Relaxed crystal structures

KSbF4 (P4/nmm), relaxed in r2SCAN+rVV10:
{"group": "P4/nmm", "origin": 2, "cell": {"a": 4.385, "c": 10.991}, "sites": [["K", "2c", 0.25, 0.25, 0.9047], ["Sb", "2c", 0.25, 0.25, 0.3716], ["F", "2a", 0.75, 0.25, 0], ["F", "2c", 0.25, 0.25, 0.2034], ["F", "4f", 0.75, 0.25, 0.3566]]}

KSbCl2F2 (C2/c), relaxed in r2SCAN+rVV10:
{"group": "C2/c", "cell": {"a": 6.886, "b": 12.766, "c": 7.279, "beta": 104.64}, "sites": [["K", "4e", 0, 0.3486, 0.25], ["Sb", "4e", 0, 0.0519, 0.25], ["Cl", "8f", 0.2811, 0.0729, 0.0681], ["F", "8f", 0.1386, 0.1636, 0.4163]]}

KSbCl4 (P2/c), relaxed in r2SCAN+rVV10:
{"group": "P2/c", "cell": {"a": 6.674, "b": 6.851, "c": 7.802, "beta": 101.27}, "sites": [["K", "2f", 0.5, 0.7322, 0.25], ["Sb", "2e", 0, 0.1452, 0.25], ["Cl", "4g", 0.2635, 0.1061, 0.0361], ["Cl", "4g", 0.2124, 0.402, 0.4068]]}

KSbBr2Cl2 (P2/c), relaxed in r2SCAN+rVV10:
{"group": "P2/c", "cell": {"a": 6.903, "b": 7.046, "c": 7.999, "beta": 103.38}, "sites": [["K", "2f", 0.5, 0.7051, 0.25], ["Sb", "2e", 0, 0.151, 0.25], ["Br", "4g", 0.2691, 0.1065, 0.0361], ["Cl", "4g", 0.2093, 0.4046, 0.4066]]}

KSbBr2F2 (P2/c), relaxed in r2SCAN+rVV10:
{"group": "P2/c", "cell": {"a": 5.97, "b": 7.306, "c": 7.65, "beta": 109.33}, "sites": [["K", "2f", 0.5, 0.5636, 0.25], ["Sb", "2e", 0, 0.1663, 0.25], ["Br", "4g", 0.2549, 0.1825, 0.0062], ["F", "4g", 0.2083, 0.3611, 0.395]]}

KSbCl4 (Cmc21), relaxed in r2SCAN+rVV10:
{"group": "Cmc2_1", "cell": {"a": 5.328, "b": 19.179, "c": 7.113}, "sites": [["K", "4a", 0.5, 0.3475, 0.41], ["Sb", "4a", 0, 0.4, -0.0351], ["Cl", "4a", 0, 0.293, 0.1591], ["Cl", "4a", 0, 0.3271, 0.6713], ["Cl", "4a", 0, 0.4612, 0.3108], ["Cl", "4a", 0.5, 0.4025, -0.0341]]}

KSbCl4 (Ama2), relaxed in r2SCAN+rVV10:
{"group": "Ama2", "cell": {"a": 7.297, "b": 16.308, "c": 5.679}, "sites": [["K", "4b", 0.25, 0.1779, 0], ["Sb", "4b", 0.25, 0.4324, 0.1712], ["Cl", "4a", 0, 0, 0.9817], ["Cl", "4b", 0.25, 0.3269, 0.4617], ["Cl", "8c", 0.0088, 0.1479, 0.4906]]}
